Relaxed surfaces of Mn2Al3Si2 (Cm)

Miller indices refer to the conventional cell with roughly a = 8.3 Å, b = 3.0 Å, c = 8.3 Å, beta = 115.2°. A slab's termination, or an adsorbate's site, needn't be the most stable one. Unless it was free, the lattice is the bulk crystal's, which may come from another functional.

A (001) slab with N added as an adsorbate (12 Al, 8 Mn, 1 N and 8 Si atoms), relaxed in RPBE with the first 18 atoms held:
29
Lattice="6.0842 0 0 -3.0415 8.3252 0 0 0 21.8295" pbc="T T F"
Al 4.523 2.918 6.291
Al 3.003 7.08 6.291
Al 3.007 0.997 7.092
Al 0.09 1.168 7.147
Al 1.486 5.16 7.092
Al -1.431 5.33 7.147
Mn -0.001 3.55 8.171
Mn 3.042 3.55 8.171
Mn -1.521 7.713 8.171
Mn 1.521 7.713 8.171
Si 1.52 1.847 9.109
Si 4.562 1.847 9.109
Si 0 6.01 9.109
Si 3.042 6.01 9.109
Si 1.52 4.15 9.996
Si 4.562 4.15 9.996
Si 0 8.312 9.996
Si 3.042 8.312 9.996
Mn 3.041 2.432 10.762
Mn -0.003 2.433 10.854
Mn -1.52 6.498 10.883
Mn 1.517 6.495 10.881
Al -0.002 4.82 11.978
Al 3.041 4.878 12.101
Al -0.004 7.984 12.443
Al 3.042 7.96 12.423
Al 1.573 2.048 12.696
Al 4.507 2.046 12.696
N 3.041 3.205 12.956

A (001) slab with N added as an adsorbate (12 Al, 8 Mn, 1 N and 8 Si atoms), relaxed in RPBE with the first 14 atoms held:
29
Lattice="6.0842 0 0 -3.0415 8.3252 0 0 0 21.8295" pbc="T T F"
Al 4.618 3.078 6.543
Al 3.097 7.241 6.543
Al 1.547 0.856 7.336
Al 0.026 5.019 7.336
Al 4.476 0.662 7.379
Al 2.955 4.824 7.379
Mn -0.001 2.439 8.473
Mn 3.041 2.439 8.473
Mn -1.522 6.601 8.473
Mn 1.52 6.601 8.473
Si 1.52 4.15 9.333
Si 4.562 4.15 9.333
Si 0 8.312 9.333
Si 3.042 8.312 9.333
Si 1.518 1.809 10.247
Si 4.566 1.804 10.26
Si 0.016 6.005 10.307
Si 3.028 5.997 10.294
Mn 1.526 7.726 11.032
Mn 3.051 3.648 11.141
Mn -0.006 3.655 11.138
Mn -1.523 7.733 11.12
Al -1.523 5.324 12.254
Al 1.525 5.253 12.378
Al 1.526 2.18 12.666
Al 4.563 2.155 12.703
Al 0.055 8.084 12.97
Al 2.987 8.09 12.975
N 1.523 6.929 13.232

A (001) slab (12 Al, 8 Mn and 8 Si atoms), relaxed in RPBE with the first 18 atoms held:
28
Lattice="6.0842 0 0 -3.0415 8.3252 0 0 0 21.8295" pbc="T T F"
Al 4.523 2.918 6.291
Al 3.003 7.08 6.291
Al 3.007 0.997 7.092
Al 0.09 1.168 7.147
Al 1.486 5.16 7.092
Al -1.431 5.33 7.147
Mn -0.001 3.55 8.171
Mn 3.042 3.55 8.171
Mn -1.521 7.713 8.171
Mn 1.521 7.713 8.171
Si 1.52 1.847 9.109
Si 4.562 1.847 9.109
Si 0 6.01 9.109
Si 3.042 6.01 9.109
Si 1.52 4.15 9.996
Si 4.562 4.15 9.996
Si 0 8.312 9.996
Si 3.042 8.312 9.996
Mn -0.002 2.472 10.8
Mn 3.041 2.47 10.796
Mn -1.523 6.482 10.875
Mn 1.52 6.479 10.876
Al -0.002 4.732 11.967
Al 3.042 4.733 11.969
Al 1.522 1.54 12.44
Al 4.558 1.541 12.435
Al -0.002 7.599 12.513
Al 3.042 7.604 12.51
